Relaxed surfaces of Ba4YLuGa2O10 (P-1)

Miller indices refer to the conventional cell with roughly a = 7.7 Å, b = 6.0 Å, c = 12.5 Å, alpha = 90.0°, beta = 92.0°, gamma = 90.0°. A slab's termination, or an adsorbate's site, needn't be the most stable one. Unless it was free, the lattice is the bulk crystal's, which may come from another functional.

A (001) slab (8 Ba, 4 Ga, 2 Lu, 20 O and 2 Y atoms), relaxed in r2SCAN with the first 14 atoms held:
36
Lattice="6.0456 0 0 0.0035 7.7467 0 0 0 27.857" pbc="T T F"
Ga 1.438 1.86 11.863
Ba 4.493 3.869 12.345
Y 1.51 5.88 12.434
O 1.603 3.578 12.527
Ba 4.474 0.063 12.693
O 1.599 0.436 13.011
O 5.79 5.745 13.714
O 2.799 5.701 14.214
O 4.608 3.295 14.94
Ba 1.478 3.643 15.251
O 4.606 0.103 15.406
Lu 4.532 5.572 15.463
Ba 1.487 7.576 15.593
Ga 4.477 1.837 16.052
O 0.614 1.962 8.285
O 4.364 7.447 8.778
Ba 1.669 7.653 9.029
Y 4.762 1.875 9.21
O 4.353 4.111 9.151
Ba 1.649 3.896 9.341
Ga 4.587 5.878 9.72
O 2.771 1.774 10.545
O 0.214 5.91 10.555
O 5.784 1.805 11.119
O 3.281 5.979 11.073
O 2.775 1.892 16.801
O 0.222 5.473 16.827
O 3.23 5.524 17.295
O 5.82 1.902 17.36
Ga 1.565 5.558 18.151
Lu 1.758 1.813 18.639
Ba 4.668 7.537 18.554
O 1.363 7.345 18.704
Ba 4.681 3.77 18.845
O 1.367 3.955 19.053
O 3.597 1.726 19.587

A (100) slab (16 Ba, 8 Ga, 4 Lu, 40 O and 4 Y atoms), relaxed in r2SCAN:
72
Lattice="6.0456 0 0 -0.006 12.5622 0 0 0 31.3481" pbc="T T F"
Ba 1.261 7.616 8.138
O 4.767 8.229 8.268
Ba 4.274 10.636 8.263
O 1.744 9.911 8.832
O 5.848 12.275 9.582
O 2.957 12.52 9.618
Y 4.524 1.651 9.833
Ga 1.445 11.447 9.821
O 2.844 6.42 9.915
Ga 4.48 7.316 9.858
O 0.101 3.057 9.958
O 3.092 3.245 10.001
O 6.013 6.237 10.016
Lu 1.507 4.604 10.217
O 4.499 8.459 11.346
Ba 1.536 1.504 11.625
Ba 1.514 8.306 11.68
O 1.481 11.084 11.65
Ba 4.573 4.545 11.775
Ba 4.504 11.107 11.9
O 4.485 1.654 12.009
O 1.434 4.198 12.337
O 3.249 6.239 13.548
O 0.243 6.699 13.51
Lu 4.531 8.04 13.599
Ga 1.589 5.442 13.695
O 2.811 9.335 13.739
Ga 4.639 1.182 13.805
O 5.805 9.793 13.797
O 0.278 0.435 13.912
Y 1.504 11.118 13.917
O 3.341 12.428 13.987
O 4.435 2.456 15.103
Ba 1.597 2.199 15.495
O 1.454 4.905 15.458
Ba 4.582 5.023 15.698
Ba 1.464 7.992 15.65
O 4.592 8.111 15.89
Ba 4.449 10.817 15.853
O 1.612 10.559 16.245
O 5.775 0.018 17.437
O 2.706 0.587 17.362
Y 4.542 1.898 17.431
Ga 1.408 11.834 17.544
O 0.242 3.222 17.551
O 3.236 3.681 17.609
Lu 1.516 4.975 17.749
Ga 4.457 7.574 17.653
O 5.804 6.316 17.838
O 2.798 6.776 17.8
O 4.613 8.817 19.012
O 1.562 11.362 19.339
Ba 1.543 1.909 19.448
Ba 1.474 8.471 19.573
O 4.566 1.932 19.698
Ba 4.533 4.71 19.668
Ba 4.51 11.511 19.723
O 1.548 4.556 20.002
Lu 4.539 8.411 21.131
O 0.034 6.779 21.332
O 2.955 9.77 21.347
O 3.203 6.595 21.434
O 5.945 9.958 21.39
Ga 4.601 1.568 21.527
Ga 1.567 5.699 21.49
Y 1.523 11.365 21.515
O 3.089 0.495 21.731
O 0.198 0.741 21.766
O 4.303 3.104 22.516
Ba 1.773 2.38 23.085
O 1.28 4.786 23.08
Ba 4.786 5.399 23.211

A (101) slab (16 Ba, 8 Ga, 4 Lu, 40 O and 4 Y atoms), relaxed in r2SCAN with the first 25 atoms held:
72
Lattice="6.0456 0 0 -0.0024 14.9503 0 0 0 28.526" pbc="T T F"
Ga 1.438 0.123 12.171
Ga 1.572 7.613 12.153
Ba 1.557 3.396 12.458
Ba 1.481 10.838 12.49
O 4.446 3.707 12.603
O 4.604 11.143 12.618
O 1.603 0.497 13.974
O 1.443 8.011 13.96
Ba 4.493 0.808 14.12
Ba 4.566 8.317 14.088
Ga 4.611 4.082 14.406
Ga 4.475 11.542 14.425
O 0.223 3.415 14.904
O 2.834 10.842 14.943
O 4.45 5.819 14.979
O 4.606 13.267 15.046
O 3.291 3.042 15.208
O 5.836 10.521 15.189
Ba 1.575 5.755 15.465
Ba 1.476 13.195 15.507
Lu 1.52 9.295 15.841
Y 1.51 1.824 15.857
O 5.79 0.677 16.438
O 3.253 8.176 16.411
O 0.262 7.732 16.645
Ga 4.412 7.291 8.394
Ga 4.671 14.784 8.36
O 4.381 1.568 8.54
O 2.757 6.697 8.543
O 0.289 14.212 8.482
O 4.67 9.028 8.616
O 5.858 6.359 8.809
O 3.259 13.822 8.808
Ba 1.682 1.508 8.917
Ba 1.353 8.938 8.975
Lu 1.498 5.197 9.537
Y 1.525 12.643 9.497
O 3.133 3.971 10.034
O 0.339 3.492 10.09
O 2.717 10.933 10.126
O 5.916 11.397 10.053
Y 4.555 2.429 10.624
Lu 4.511 9.894 10.638
Ba 4.544 5.877 11.202
Ba 4.51 13.315 11.206
O 2.754 1.149 11.346
O 0.207 8.606 11.37
O 1.399 5.871 11.595
O 3.229 8.262 11.623
O 1.626 13.326 11.631
O 5.809 0.753 11.667
O 2.784 0.232 16.741
Y 4.533 6.554 17.212
Lu 4.543 14.035 17.23
Ba 4.592 10.101 17.605
Ba 4.465 2.581 17.687
O 2.693 5.392 17.768
O 0.267 12.841 17.788
O 1.447 10.119 18.02
O 1.591 2.64 18.111
O 3.307 12.432 18.243
O 5.733 4.925 18.318
Ga 1.439 4.376 18.747
Ga 1.58 11.837 18.706
Ba 1.579 7.656 18.939
Ba 1.466 0.146 18.977
O 4.707 0.088 19.214
O 4.367 7.604 19.221
O 1.848 5.061 20.406
O 1.209 12.479 20.387
Ba 4.749 12.938 20.404
Ba 4.334 5.53 20.462

A (10-1) slab (16 Ba, 8 Ga, 4 Lu, 40 O and 4 Y atoms), relaxed in r2SCAN with the first 24 atoms held:
72
Lattice="6.0456 0 0 -0.0095 14.5645 0 0 0 28.9907" pbc="T T F"
Ga 4.471 5.187 12.436
Ga 4.602 12.492 12.441
Ba 4.571 1.752 12.621
Ba 4.469 8.982 12.608
O 1.441 1.308 12.764
O 1.594 8.518 12.77
O 4.602 5.407 14.256
O 4.44 12.761 14.251
Ba 1.472 4.963 14.399
Ba 1.565 12.298 14.412
Ga 1.572 1.527 14.584
Ga 1.432 8.787 14.579
O 3.213 2.305 14.976
O 5.821 9.531 14.951
O 2.752 9.97 15.148
O 0.211 2.669 15.153
O 1.597 7.344 15.723
O 1.443 0.092 15.752
Y 4.534 11.097 15.944
Lu 4.526 3.802 15.955
Ba 4.566 0.115 16.082
Ba 4.487 7.354 16.067
O 2.793 4.814 16.699
O 0.253 12.132 16.709
Ga 1.397 12.833 8.244
Ga 1.61 5.601 8.256
O 5.773 13.376 8.345
O 3.282 6.14 8.355
O 0.143 6.548 8.492
O 2.829 13.828 8.479
O 1.677 11.264 9.031
O 1.364 4.053 9.111
Ba 4.675 4.033 9.344
Ba 4.38 11.272 9.309
Y 4.524 0.365 9.374
Lu 4.538 7.61 9.422
O 0.12 1.526 10.139
O 2.909 8.737 10.135
O 3.313 1.949 10.284
O 5.71 9.193 10.269
Lu 1.528 2.918 10.946
Y 1.49 10.174 10.95
Ba 1.486 6.683 11.064
Ba 1.526 14.03 11.055
O 4.662 6.632 11.298
O 4.386 13.95 11.321
O 5.833 4.071 11.843
O 3.288 11.327 11.831
O 2.809 4.474 12.027
O 0.237 11.808 12.047
O 5.812 5.142 17.114
O 3.231 12.47 17.137
Ba 1.464 2.751 17.684
Ba 1.558 10.086 17.748
O 4.444 2.616 17.808
Y 1.542 6.257 17.784
Lu 1.473 13.546 17.768
O 4.636 9.924 17.85
O 5.653 0.025 18.519
O 3.473 7.291 18.539
O 2.667 0.607 18.938
O 0.386 7.931 19.001
Ga 4.401 1.289 19.115
Ga 4.684 8.585 19.144
Ba 4.465 4.735 19.348
Ba 4.582 12.063 19.345
O 1.184 12.462 19.617
O 1.867 5.165 19.67
O 5.12 1.87 20.666
O 3.932 9.174 20.68
Ba 0.992 0.234 20.813
Ba 2.067 7.511 20.855
